Relaxed crystal structures

Ag2WO4 (Pnnm), relaxed in HSE06:
{"group": "Pnnm", "cell": {"a": 5.932, "b": 10.568, "c": 12.795}, "sites": [["Ag", "2a", 0, 0, 0], ["Ag", "2c", 0, 0.5, 0], ["Ag", "4e", 0, 0, 0.3091], ["Ag", "8h", 0.0026, 0.2489, 0.1686], ["W", "4f", 0, 0.5, 0.3613], ["W", "4g", 0.5053, 0.7398, 0], ["O", "4g", 0.2546, 0.3621, 0], ["O", "4g", 0.3448, 0.9132, 0], ["O", "8h", 0.1841, 0.6407, 0.3944], ["O", "8h", 0.1896, 0.4226, 0.2755], ["O", "8h", 0.1578, 0.1811, 0.393]]}

In2WO4 (P-3m1), relaxed in HSE06:
{"group": "P-3m1", "cell": {"a": 6.309, "c": 8.272}, "sites": [["In", "1a", 0, 0, 0], ["In", "1b", 0, 0, 0.5], ["In", "2d", "1/3", "2/3", 0.8097], ["W", "2d", "1/3", "2/3", 0.3245], ["O", "2d", "1/3", "2/3", 0.5412], ["O", "6i", 0.1808, 0.8192, 0.253]]}

Pb2TiO4 (P42/mbc), relaxed in HSE06:
{"group": "P4_2/mbc", "cell": {"a": 8.697, "c": 6.027}, "sites": [["Ti", "4d", 0, 0.5, 0.25], ["Pb", "8h", 0.1449, 0.1605, 0], ["O", "8g", 0.6588, 0.1588, 0.25], ["O", "8h", 0.0936, 0.6158, 0]]}

Hg2WO4 (C2/c), relaxed in HSE06:
{"group": "C2/c", "cell": {"a": 8.848, "b": 11.92, "c": 4.951, "beta": 115.77}, "sites": [["Hg", "8f", 0.3556, 0.1125, 0.0234], ["W", "4e", 0, 0.0959, 0.25], ["O", "8f", 0.1334, 0.0477, 0.6509], ["O", "8f", 0.1398, 0.1881, 0.2015]]}

Hg2MoO4 (P2/c), relaxed in HSE06:
{"group": "P2/c", "cell": {"a": 6.229, "b": 5.283, "c": 9.31, "beta": 81.58}, "sites": [["Hg", "4g", 0.185, 0.0809, 0.0219], ["Mo", "2f", 0.5, 0.4254, 0.25], ["O", "4g", 0.4657, 0.2258, 0.0976], ["O", "4g", 0.7243, 0.6124, 0.2025]]}

Hg2MoO4 (P21/c), relaxed in HSE06:
{"group": "P2_1/c", "cell": {"a": 5.246, "b": 9.486, "c": 11.217, "beta": 99.34}, "sites": [["Hg", "4e", 0.0447, 0.2075, 0.4285], ["Hg", "4e", 0.1832, 0.6379, 0.435], ["Mo", "4e", 0.4645, 0.5256, 0.7854], ["O", "4e", 0.2196, 0.103, 0.2957], ["O", "4e", 0.2877, 0.0109, 0.5936], ["O", "4e", 0.3292, 0.6918, 0.7856], ["O", "4e", 0.4143, 0.0067, 0.8538]]}

Hg2MoO4 (C2/c), relaxed in HSE06:
{"group": "C2/c", "cell": {"a": 8.848, "b": 12.078, "c": 4.946, "beta": 116.31}, "sites": [["Hg", "8f", 0.3549, 0.1098, 0.0209], ["Mo", "4e", 0, 0.0986, 0.25], ["O", "8f", 0.1365, 0.047, 0.6431], ["O", "8f", 0.1365, 0.1873, 0.196]]}

Hg2WO4 (C2/c), relaxed in HSE06:
{"group": "C2/c", "cell": {"a": 16.219, "b": 6.068, "c": 5.087, "beta": 104.09}, "sites": [["Hg", "8f", 0.171, 0.239, 0.8787], ["W", "4e", 0, 0.1833, 0.25], ["O", "8f", 0.0633, 0.095, 0.6057], ["O", "8f", 0.0784, 0.3588, 0.1871]]}

Hg2MoO4 (C2/c), relaxed in HSE06:
{"group": "C2/c", "cell": {"a": 16.064, "b": 6.375, "c": 5.06, "beta": 103.63}, "sites": [["Hg", "8f", 0.1735, 0.2161, 0.8643], ["Mo", "4e", 0, 0.1832, 0.25], ["O", "8f", 0.0659, 0.0891, 0.5958], ["O", "8f", 0.0756, 0.3464, 0.1736]]}

Hg2WO4 (C2/c), relaxed in HSEsol:
{"group": "C2/c", "cell": {"a": 16.054, "b": 5.743, "c": 5.063, "beta": 103.99}, "sites": [["Hg", "8f", 0.1706, 0.259, 0.8806], ["W", "4e", 0, 0.1875, 0.25], ["O", "8f", 0.0629, 0.0981, 0.6071], ["O", "8f", 0.0804, 0.3741, 0.1943]]}

Hg2WO4 (P21/c), relaxed in HSE06:
{"group": "P2_1/c", "cell": {"a": 5.303, "b": 9.442, "c": 11.227, "beta": 99.07}, "sites": [["Hg", "4e", 0.0428, 0.205, 0.4294], ["Hg", "4e", 0.1861, 0.6375, 0.4369], ["W", "4e", 0.4673, 0.5275, 0.7856], ["O", "4e", 0.2221, 0.1009, 0.2973], ["O", "4e", 0.284, 0.0121, 0.5926], ["O", "4e", 0.3345, 0.6972, 0.7865], ["O", "4e", 0.4131, 0.0091, 0.8549]]}

Hg2WO4 (Pc), relaxed in HSE06:
{"group": "Pc", "cell": {"a": 7.794, "b": 5.405, "c": 5.587, "beta": 93.06}, "sites": [["Hg", "2a", 0.385, 0.2966, 0.333], ["Hg", "2a", 0.6161, 0.218, 0.6676], ["W", "2a", -0.0097, 0.2515, 0.076], ["O", "2a", 0.952, 0.4982, 0.2766], ["O", "2a", 0.0264, 0.9901, 0.7854], ["O", "2a", 0.2217, 0.3225, 0.0236], ["O", "2a", 0.7601, 0.1774, 0.9885]]}

Hg2MoO4 (Pc), relaxed in HSE06:
{"group": "Pc", "cell": {"a": 7.595, "b": 5.528, "c": 5.739, "beta": 94.28}, "sites": [["Hg", "2a", 0.385, 0.3073, 0.335], ["Hg", "2a", 0.6205, 0.2208, 0.6677], ["Mo", "2a", 0.9823, 0.2558, 0.1038], ["O", "2a", 0.9303, 0.5017, 0.2752], ["O", "2a", 0.0302, 0.9658, 0.8091], ["O", "2a", 0.2106, 0.3347, 0.0336], ["O", "2a", 0.7574, 0.1621, 0.9918]]}

Hg2WO4 (P21/c), relaxed in HSE06:
{"group": "P2_1/c", "cell": {"a": 5.056, "b": 6.214, "c": 15.768, "beta": 93.41}, "sites": [["Hg", "4e", 0.2068, 0.1899, 0.3415], ["Hg", "4e", 0.2926, 0.165, 0.183], ["W", "4e", 0.2485, 0.6771, 0.4939], ["O", "4e", 0.0444, 0.1051, 0.9389], ["O", "4e", 0.107, 0.6587, 0.9124], ["O", "4e", 0.3909, 0.6417, 0.0671], ["O", "4e", 0.4545, 0.0808, 0.0663]]}
